Relaxed structures from a DFT study of Si2H6 adsorbed on Si-terminated CoSi2(111) precovered with 6.3 CH2CHCH2 per nm²

They can include metastable forms and reference structures, such as a clean host or a free molecule. Learned potentials proposed many of the starting structures, and made any amorphous part.

A slab (C21Co36H41Si74), relaxed in rev-vdW-DF2 with the first 54 atoms held:
172
Lattice="11.3475 0 0 -5.6737 9.8272 0 0 0 32.5" pbc="T T F"
Si 0 2.184 6
Si 3.783 2.184 6
Si 7.565 2.184 6
Si -1.891 5.46 6
Si 1.891 5.46 6
Si 5.674 5.46 6
Si -3.782 8.735 6
Si 0 8.735 6
Si 3.783 8.735 6
Co 1.891 1.092 6.772
Co 5.674 1.092 6.772
Co 9.456 1.092 6.772
Co 0 4.368 6.772
Co 3.783 4.368 6.772
Co 7.565 4.368 6.772
Co -1.891 7.643 6.772
Co 1.891 7.643 6.772
Co 5.674 7.643 6.772
Si 0 0 7.544
Si 3.783 0 7.544
Si 7.565 0 7.544
Si -1.891 3.276 7.544
Si 1.891 3.276 7.544
Si 5.674 3.276 7.544
Si -3.783 6.552 7.544
Si 0 6.552 7.544
Si 3.783 6.552 7.544
Si 1.891 1.092 9.088
Si 5.674 1.092 9.088
Si 9.456 1.092 9.088
Si 0 4.368 9.088
Si 3.783 4.368 9.088
Si 7.565 4.368 9.088
Si -1.891 7.643 9.088
Si 1.891 7.643 9.088
Si 5.674 7.643 9.088
Co 0 0 9.861
Co 3.783 0 9.861
Co 7.565 0 9.861
Co -1.891 3.276 9.861
Co 1.891 3.276 9.861
Co 5.674 3.276 9.861
Co -3.783 6.552 9.861
Co 0 6.552 9.861
Co 3.783 6.552 9.861
Si 0 2.184 10.633
Si 3.783 2.184 10.633
Si 7.565 2.184 10.633
Si -1.891 5.46 10.633
Si 1.891 5.46 10.633
Si 5.674 5.46 10.633
Si -3.782 8.735 10.633
Si 0 8.735 10.633
Si 3.783 8.735 10.633
Si 1.866 3.249 12.144
Si 5.661 3.256 12.132
Si 3.788 6.529 12.133
Si -5.658 9.809 12.149
Si -1.928 9.787 12.149
Si 1.898 9.814 12.12
Si -1.886 3.284 12.15
Si -3.756 6.531 12.159
Si -0.041 6.507 12.161
Co -0.033 8.702 12.904
Co 3.739 2.146 13.001
Co 7.534 2.155 12.997
Co 1.859 5.426 12.982
Co 5.657 5.425 13.021
Co 3.762 8.706 12.995
Co -0.021 2.185 13.057
Co -1.9 5.447 13.136
Co -3.782 8.689 13.085
Si 5.653 1.053 13.483
Si 9.442 1.068 13.505
Si 3.763 4.351 13.525
Si 1.864 7.628 13.471
Si 5.657 7.62 13.537
Si 1.87 1.063 13.577
Si 7.555 4.339 13.554
Si 0.014 4.38 13.66
Si -1.843 7.656 13.702
Si 4.504 2.568 15.21
Si 0.549 9.044 15.197
Si 8.238 2.499 15.262
Si 0.716 2.587 15.314
Si 2.565 5.837 15.256
Si 6.356 5.81 15.305
Si 4.465 9.11 15.297
Si -1.24 5.835 15.441
Si -3.118 9.096 15.395
Co 2.551 8.072 15.527
Co 6.369 1.416 15.565
Co 2.626 1.484 15.644
Co 10.189 1.47 15.554
Co 4.47 4.755 15.621
Co 6.341 8.002 15.622
Co 8.242 4.68 15.665
Co 0.7 4.783 15.933
Co -1.263 8.003 16.042
Si 0.69 0.407 16.646
Si 8.232 0.378 16.611
Si 4.512 0.476 16.611
Si -1.275 3.564 16.597
Si 2.677 3.624 16.594
Si 6.327 3.613 16.622
Si 4.429 6.936 16.61
Si 0.789 7.002 16.603
Si -3.212 6.849 16.7
C 0.669 4.384 18.047
C -0.88 8.264 18.115
C -0.481 3.438 18.32
C 0.504 7.684 18.349
H 9.754 0.247 18.434
H -0.129 2.405 18.399
C 2.062 3.871 18.371
H 2.897 6.599 18.407
C -1.031 9.743 18.421
C 8.755 0.711 18.475
H 8.945 1.796 18.465
C 6.324 3.291 18.515
H 0.459 5.348 18.508
H 6.709 6.154 18.477
C 3.891 7.082 18.469
H 1.246 8.48 18.477
C -4.818 9.777 18.548
H 4.282 2.428 18.614
H 6.994 2.418 18.578
C -3.632 6.601 18.564
H -1.63 7.658 18.618
H 3.694 8.148 18.633
H 5.914 8.861 18.591
H -3.772 9.435 18.556
H 2.684 4.621 18.877
H -2.574 4.728 18.921
H 3.723 0.146 18.976
H 5.495 0.347 18.969
H 2.056 2.957 18.983
H 6.829 4.101 19.06
H -3.779 7.559 19.078
C 5.046 2.942 19.205
H -1.033 3.678 19.239
H 0.553 7.028 19.234
C -2.76 5.708 19.363
H 4.835 5.435 19.577
C 4.628 6.506 19.623
C 8.116 0.349 19.775
C 0.599 0.748 19.781
H -0.44 1.02 19.994
H 2.281 9.114 19.984
C 4.797 3.185 20.496
C -2.208 6.001 20.547
H 2.577 0.813 20.58
H 7.985 2.297 20.627
C 1.522 1.076 20.695
C 7.824 1.223 20.747
C 4.986 7.184 20.721
H 1.713 5.215 20.766
H 4.787 8.253 20.837
H 3.852 2.897 20.96
H -2.362 6.972 21.029
H 5.526 3.694 21.134
H -1.583 5.279 21.077
H 5.508 6.689 21.544
H 1.246 1.615 21.603
H 7.409 0.892 21.699
H 0.068 8.197 21.806
Si 1.493 5.373 22.232
H 0.323 4.527 22.621
H 2.34 8.416 22.622
Si 1.081 7.622 22.745
H 2.697 4.873 22.96
H 0.566 7.761 24.14

A slab (C21Co36H41Si74), relaxed in rev-vdW-DF2 with the first 54 atoms held:
172
Lattice="11.3475 0 0 -5.6737 9.8272 0 0 0 32.5" pbc="T T F"
Si 0 2.184 6
Si 3.783 2.184 6
Si 7.565 2.184 6
Si -1.891 5.46 6
Si 1.891 5.46 6
Si 5.674 5.46 6
Si -3.782 8.735 6
Si 0 8.735 6
Si 3.783 8.735 6
Co 1.891 1.092 6.772
Co 5.674 1.092 6.772
Co 9.456 1.092 6.772
Co 0 4.368 6.772
Co 3.783 4.368 6.772
Co 7.565 4.368 6.772
Co -1.891 7.643 6.772
Co 1.891 7.643 6.772
Co 5.674 7.643 6.772
Si 0 0 7.544
Si 3.783 0 7.544
Si 7.565 0 7.544
Si -1.891 3.276 7.544
Si 1.891 3.276 7.544
Si 5.674 3.276 7.544
Si -3.783 6.552 7.544
Si 0 6.552 7.544
Si 3.783 6.552 7.544
Si 1.891 1.092 9.088
Si 5.674 1.092 9.088
Si 9.456 1.092 9.088
Si 0 4.368 9.088
Si 3.783 4.368 9.088
Si 7.565 4.368 9.088
Si -1.891 7.643 9.088
Si 1.891 7.643 9.088
Si 5.674 7.643 9.088
Co 0 0 9.861
Co 3.783 0 9.861
Co 7.565 0 9.861
Co -1.891 3.276 9.861
Co 1.891 3.276 9.861
Co 5.674 3.276 9.861
Co -3.783 6.552 9.861
Co 0 6.552 9.861
Co 3.783 6.552 9.861
Si 0 2.184 10.633
Si 3.783 2.184 10.633
Si 7.565 2.184 10.633
Si -1.891 5.46 10.633
Si 1.891 5.46 10.633
Si 5.674 5.46 10.633
Si -3.782 8.735 10.633
Si 0 8.735 10.633
Si 3.783 8.735 10.633
Si 1.866 3.25 12.144
Si 5.661 3.256 12.132
Si 3.788 6.53 12.133
Si -5.658 9.81 12.149
Si -1.928 9.787 12.149
Si 1.898 9.814 12.12
Si -1.886 3.284 12.15
Si -3.756 6.532 12.159
Si -0.041 6.507 12.161
Co -0.033 8.702 12.904
Co 3.739 2.147 13
Co 7.534 2.155 12.997
Co 1.859 5.426 12.983
Co 5.657 5.426 13.021
Co 3.762 8.707 12.995
Co -0.021 2.185 13.057
Co -1.9 5.447 13.136
Co -3.783 8.69 13.084
Si 5.653 1.054 13.483
Si 9.442 1.069 13.504
Si 3.763 4.351 13.525
Si 1.864 7.628 13.471
Si 5.657 7.621 13.537
Si 1.87 1.064 13.577
Si 7.555 4.339 13.554
Si 0.014 4.381 13.66
Si -1.844 7.657 13.701
Si 4.504 2.569 15.21
Si 0.551 9.046 15.196
Si 8.239 2.501 15.261
Si 0.716 2.589 15.313
Si 2.566 5.838 15.256
Si 6.357 5.812 15.304
Si 4.465 9.111 15.296
Si -1.239 5.837 15.441
Si -3.118 9.098 15.394
Co 2.552 8.073 15.526
Co 6.37 1.418 15.564
Co 2.627 1.485 15.643
Co 10.19 1.471 15.554
Co 4.471 4.756 15.621
Co 6.342 8.003 15.621
Co 8.243 4.681 15.664
Co 0.701 4.784 15.932
Co -1.262 8.005 16.041
Si 0.691 0.408 16.646
Si 8.233 0.379 16.611
Si 4.513 0.477 16.61
Si -1.274 3.565 16.596
Si 2.678 3.625 16.594
Si 6.328 3.614 16.622
Si 4.43 6.937 16.61
Si 0.79 7.003 16.602
Si -3.212 6.851 16.699
C 0.671 4.385 18.047
C -0.879 8.267 18.114
C -0.48 3.439 18.319
C 0.503 7.686 18.348
H 9.754 0.248 18.435
H -0.128 2.406 18.399
C 2.063 3.872 18.37
H 2.9 6.594 18.407
C -1.03 9.747 18.42
C 8.756 0.712 18.474
H 8.948 1.798 18.464
C 6.328 3.291 18.515
H 0.461 5.35 18.507
H 6.711 6.152 18.474
C 3.89 7.084 18.468
H 1.247 8.481 18.476
C -4.817 9.78 18.547
H 4.284 2.432 18.621
H 6.992 2.414 18.575
C -3.631 6.603 18.562
H -1.631 7.662 18.615
H 3.685 8.149 18.628
H 5.914 8.865 18.591
H -3.771 9.438 18.556
H 2.686 4.622 18.876
H -2.569 4.733 18.919
H 3.724 0.149 18.975
H 5.496 0.35 18.968
H 2.056 2.959 18.982
H 6.838 4.097 19.059
H -3.782 7.561 19.076
C 5.05 2.949 19.208
H -1.032 3.68 19.239
H 0.551 7.03 19.233
C -2.758 5.712 19.362
H 4.849 5.449 19.582
C 4.631 6.519 19.625
C 8.116 0.352 19.774
C 0.601 0.753 19.78
H -0.438 1.022 19.995
H 2.276 9.118 19.983
C 4.803 3.198 20.498
C -2.205 6.008 20.546
H 2.581 0.826 20.574
H 7.992 2.301 20.626
C 1.525 1.085 20.691
C 7.827 1.227 20.746
C 4.981 7.203 20.722
H 1.731 5.237 20.762
H 4.77 8.271 20.834
H 3.858 2.914 20.965
H -2.363 6.978 21.027
H 5.534 3.709 21.133
H -1.578 5.287 21.076
H 5.505 6.717 21.547
H 1.25 1.627 21.598
H 7.41 0.898 21.699
H 0.076 8.209 21.804
Si 1.503 5.386 22.227
H 0.333 4.533 22.606
H 2.339 8.428 22.645
Si 1.081 7.631 22.75
H 2.704 4.885 22.96
H 0.551 7.76 24.141

A slab (C21Co36H41Si74), relaxed in rev-vdW-DF2 with the first 54 atoms held:
172
Lattice="11.3475 0 0 -5.6737 9.8272 0 0 0 32.5" pbc="T T F"
Si 0 2.184 6
Si 3.783 2.184 6
Si 7.565 2.184 6
Si -1.891 5.46 6
Si 1.891 5.46 6
Si 5.674 5.46 6
Si -3.782 8.735 6
Si 0 8.735 6
Si 3.783 8.735 6
Co 1.891 1.092 6.772
Co 5.674 1.092 6.772
Co 9.456 1.092 6.772
Co 0 4.368 6.772
Co 3.783 4.368 6.772
Co 7.565 4.368 6.772
Co -1.891 7.643 6.772
Co 1.891 7.643 6.772
Co 5.674 7.643 6.772
Si 0 0 7.544
Si 3.783 0 7.544
Si 7.565 0 7.544
Si -1.891 3.276 7.544
Si 1.891 3.276 7.544
Si 5.674 3.276 7.544
Si -3.783 6.552 7.544
Si 0 6.552 7.544
Si 3.783 6.552 7.544
Si 1.891 1.092 9.088
Si 5.674 1.092 9.088
Si 9.456 1.092 9.088
Si 0 4.368 9.088
Si 3.783 4.368 9.088
Si 7.565 4.368 9.088
Si -1.891 7.643 9.088
Si 1.891 7.643 9.088
Si 5.674 7.643 9.088
Co 0 0 9.861
Co 3.783 0 9.861
Co 7.565 0 9.861
Co -1.891 3.276 9.861
Co 1.891 3.276 9.861
Co 5.674 3.276 9.861
Co -3.783 6.552 9.861
Co 0 6.552 9.861
Co 3.783 6.552 9.861
Si 0 2.184 10.633
Si 3.783 2.184 10.633
Si 7.565 2.184 10.633
Si -1.891 5.46 10.633
Si 1.891 5.46 10.633
Si 5.674 5.46 10.633
Si -3.782 8.735 10.633
Si 0 8.735 10.633
Si 3.783 8.735 10.633
Si -1.886 3.284 12.149
Si 1.864 3.251 12.143
Si 5.662 3.256 12.129
Si 3.786 6.533 12.133
Si -5.66 9.809 12.149
Si -1.923 9.783 12.147
Si 1.899 9.811 12.122
Si -3.758 6.532 12.156
Si -0.039 6.509 12.16
Co -0.029 8.7 12.919
Co 3.74 2.144 12.992
Co 7.535 2.156 12.995
Co 1.858 5.429 12.983
Co 5.656 5.427 13.016
Co 3.764 8.707 13.003
Co -0.022 2.185 13.055
Co -1.9 5.447 13.132
Co -3.784 8.689 13.08
Si 5.655 1.053 13.48
Si 9.442 1.07 13.507
Si 7.553 4.343 13.548
Si 3.76 4.35 13.51
Si 1.872 7.628 13.491
Si 5.658 7.62 13.543
Si 1.869 1.063 13.566
Si 0.013 4.381 13.657
Si -1.849 7.654 13.693
Si 4.507 2.567 15.197
Si 0.585 9.054 15.208
Si 8.241 2.512 15.256
Si 0.715 2.585 15.307
Si 2.57 5.828 15.264
Si 6.35 5.82 15.301
Si 4.467 9.119 15.309
Si -1.231 5.843 15.435
Si -3.115 9.099 15.387
Co 6.374 1.427 15.557
Co 2.631 1.485 15.626
Co 10.185 1.475 15.559
Co 4.473 4.747 15.594
Co 6.344 8.011 15.629
Co 2.571 8.058 15.561
Co 8.247 4.698 15.653
Co 0.7 4.772 15.929
Co -1.244 8.02 16.019
Si 0.697 0.424 16.64
Si 8.226 0.385 16.612
Si 4.516 0.486 16.599
Si -1.281 3.575 16.592
Si 2.682 3.621 16.585
Si 6.336 3.623 16.603
Si 4.443 6.941 16.631
Si 0.789 6.989 16.604
Si -3.205 6.859 16.688
C 0.667 4.34 18.045
C -0.851 8.295 18.098
C -0.516 3.437 18.325
H -0.198 2.395 18.428
C 2.041 3.781 18.363
C 0.504 7.656 18.354
C -0.981 9.777 18.41
H 9.659 0.092 18.472
C 8.727 0.683 18.482
H 9.049 1.736 18.463
C 6.345 3.333 18.5
H 0.501 5.313 18.502
H 6.725 6.193 18.485
H 3.03 6.415 18.482
C 4.127 6.559 18.521
H 1.288 8.406 18.502
H -3.709 9.537 18.545
C -4.773 9.821 18.535
H 6.986 2.441 18.573
H 4.308 2.477 18.644
C -3.616 6.641 18.561
H -1.63 7.711 18.579
H 6.007 8.875 18.572
H 4.569 5.564 18.687
H 5.571 0.382 18.912
H 2.001 2.817 18.888
H -2.566 4.769 18.936
H 3.802 0.182 19.01
H 6.879 4.136 19.025
H 2.652 4.471 18.956
H -3.75 7.611 19.056
C 5.059 3.047 19.199
H -1.067 3.714 19.233
H 0.498 6.984 19.226
C -2.734 5.759 19.362
C 4.436 7.452 19.669
H 3.905 8.403 19.709
C 8.009 0.436 19.769
C 0.589 0.75 19.78
H -0.467 0.949 19.991
H 1.973 9.253 19.978
C 4.787 3.404 20.459
C -2.143 6.074 20.522
H 2.555 0.925 20.59
H 8.203 2.378 20.627
C 1.485 1.113 20.708
C 7.856 1.347 20.739
H 5.812 6.224 20.737
C 5.254 7.161 20.689
H 1.936 5.701 20.788
H 3.836 3.148 20.931
H -1.502 5.362 21.047
H -2.276 7.055 20.989
H 5.509 3.959 21.064
H 5.408 7.871 21.504
H 1.174 1.616 21.627
H 7.365 1.092 21.68
H 2.055 7.743 22.107
Si 1.837 6.267 22.166
H 0.447 6.023 22.663
H 4.758 5.477 23.275
H 3.1 3.737 23.596
Si 3.334 5.213 23.629
H 3.093 5.692 25.024

A slab (C21Co36H41Si74), relaxed in rev-vdW-DF2 with the first 54 atoms held:
172
Lattice="11.3475 0 0 -5.6737 9.8272 0 0 0 32.5" pbc="T T F"
Si 0 2.184 6
Si 3.783 2.184 6
Si 7.565 2.184 6
Si -1.891 5.46 6
Si 1.891 5.46 6
Si 5.674 5.46 6
Si -3.782 8.735 6
Si 0 8.735 6
Si 3.783 8.735 6
Co 1.891 1.092 6.772
Co 5.674 1.092 6.772
Co 9.456 1.092 6.772
Co 0 4.368 6.772
Co 3.783 4.368 6.772
Co 7.565 4.368 6.772
Co -1.891 7.643 6.772
Co 1.891 7.643 6.772
Co 5.674 7.643 6.772
Si 0 0 7.544
Si 3.783 0 7.544
Si 7.565 0 7.544
Si -1.891 3.276 7.544
Si 1.891 3.276 7.544
Si 5.674 3.276 7.544
Si -3.783 6.552 7.544
Si 0 6.552 7.544
Si 3.783 6.552 7.544
Si 1.891 1.092 9.088
Si 5.674 1.092 9.088
Si 9.456 1.092 9.088
Si 0 4.368 9.088
Si 3.783 4.368 9.088
Si 7.565 4.368 9.088
Si -1.891 7.643 9.088
Si 1.891 7.643 9.088
Si 5.674 7.643 9.088
Co 0 0 9.861
Co 3.783 0 9.861
Co 7.565 0 9.861
Co -1.891 3.276 9.861
Co 1.891 3.276 9.861
Co 5.674 3.276 9.861
Co -3.783 6.552 9.861
Co 0 6.552 9.861
Co 3.783 6.552 9.861
Si 0 2.184 10.633
Si 3.783 2.184 10.633
Si 7.565 2.184 10.633
Si -1.891 5.46 10.633
Si 1.891 5.46 10.633
Si 5.674 5.46 10.633
Si -3.782 8.735 10.633
Si 0 8.735 10.633
Si 3.783 8.735 10.633
Si 1.865 3.249 12.146
Si 5.66 3.256 12.133
Si 3.787 6.528 12.133
Si -5.657 9.811 12.149
Si -1.928 9.788 12.15
Si 1.897 9.813 12.119
Si -1.885 3.284 12.15
Si -3.755 6.532 12.159
Si -0.042 6.506 12.161
Co -0.033 8.702 12.902
Co 3.738 2.148 13.003
Co 7.533 2.154 12.995
Co 1.86 5.426 12.98
Co 5.657 5.425 13.02
Co 3.762 8.706 12.993
Co -0.02 2.186 13.059
Co -1.9 5.446 13.137
Co -3.782 8.691 13.085
Si 5.651 1.053 13.483
Si 9.442 1.068 13.501
Si 3.762 4.352 13.53
Si 1.864 7.627 13.471
Si 5.657 7.62 13.531
Si 1.87 1.066 13.582
Si 7.554 4.337 13.552
Si 0.016 4.382 13.664
Si -1.842 7.656 13.703
Si 4.5 2.57 15.216
Si 0.546 9.04 15.196
Si 8.236 2.494 15.259
Si 0.713 2.591 15.32
Si 2.557 5.832 15.261
Si 6.352 5.808 15.302
Si 4.464 9.106 15.292
Si -1.246 5.832 15.443
Si -3.117 9.102 15.393
Co 2.55 8.069 15.527
Co 6.366 1.413 15.564
Co 10.189 1.466 15.55
Co 4.466 4.755 15.631
Co 6.343 8.003 15.612
Co 2.622 1.491 15.653
Co 8.237 4.674 15.663
Co 0.691 4.783 15.945
Co -1.267 7.999 16.046
Si 0.69 0.403 16.644
Si 8.231 0.372 16.607
Si 4.51 0.473 16.607
Si -1.281 3.555 16.595
Si 2.671 3.633 16.623
Si 6.324 3.608 16.628
Si 4.429 6.937 16.606
Si 0.788 7.004 16.608
Si -3.215 6.851 16.689
C 0.636 4.392 18.058
C -0.892 8.254 18.122
C -0.492 3.418 18.32
H 9.77 0.297 18.413
H -0.118 2.391 18.38
C 2.037 3.914 18.399
H 6.692 6.13 18.429
H 2.909 6.688 18.432
C 0.498 7.685 18.355
C -1.042 9.737 18.414
C 8.752 0.716 18.468
H 8.897 1.809 18.47
C 6.317 3.265 18.52
H 0.394 5.351 18.512
C -3.65 6.579 18.537
C 3.933 7.105 18.472
H 1.232 8.488 18.487
H -3.771 9.417 18.547
C -4.815 9.765 18.542
H 4.263 2.426 18.616
H 6.97 2.38 18.571
H -1.639 7.649 18.634
H 3.81 8.181 18.649
H 5.913 8.853 18.583
H -2.532 4.73 18.829
H 2.639 4.69 18.893
H 3.709 0.145 18.961
H 5.48 0.341 18.967
H 2.044 3.013 19.029
H 6.837 4.06 19.075
H -3.81 7.522 19.073
C 5.034 2.928 19.208
H -1.048 3.63 19.244
H 0.555 7.023 19.234
C -2.794 5.664 19.328
H 4.801 5.388 19.533
C 4.663 6.47 19.599
C 8.144 0.305 19.767
C 0.609 0.735 19.777
H -0.427 1.013 19.992
H 2.369 9.06 19.96
C 4.789 3.166 20.501
H 2.589 0.783 20.574
C -2.355 5.886 20.573
C 1.536 1.053 20.691
H 7.922 2.229 20.658
C 5.097 7.106 20.694
C 7.821 1.145 20.759
H 4.973 8.184 20.831
H 3.842 2.886 20.965
H 5.526 3.664 21.14
H -1.735 5.157 21.1
H -2.611 6.804 21.11
H -0.962 9.037 21.242
H 0.827 5.839 21.392
H 5.605 6.565 21.496
H 1.266 1.594 21.6
H 7.441 0.777 21.713
H 2.429 7.609 21.807
Si 1.204 6.94 22.332
Si -0.528 8.507 22.569
H -1.708 7.896 23.251
H -0.048 9.651 23.403
H 1.523 6.336 23.661
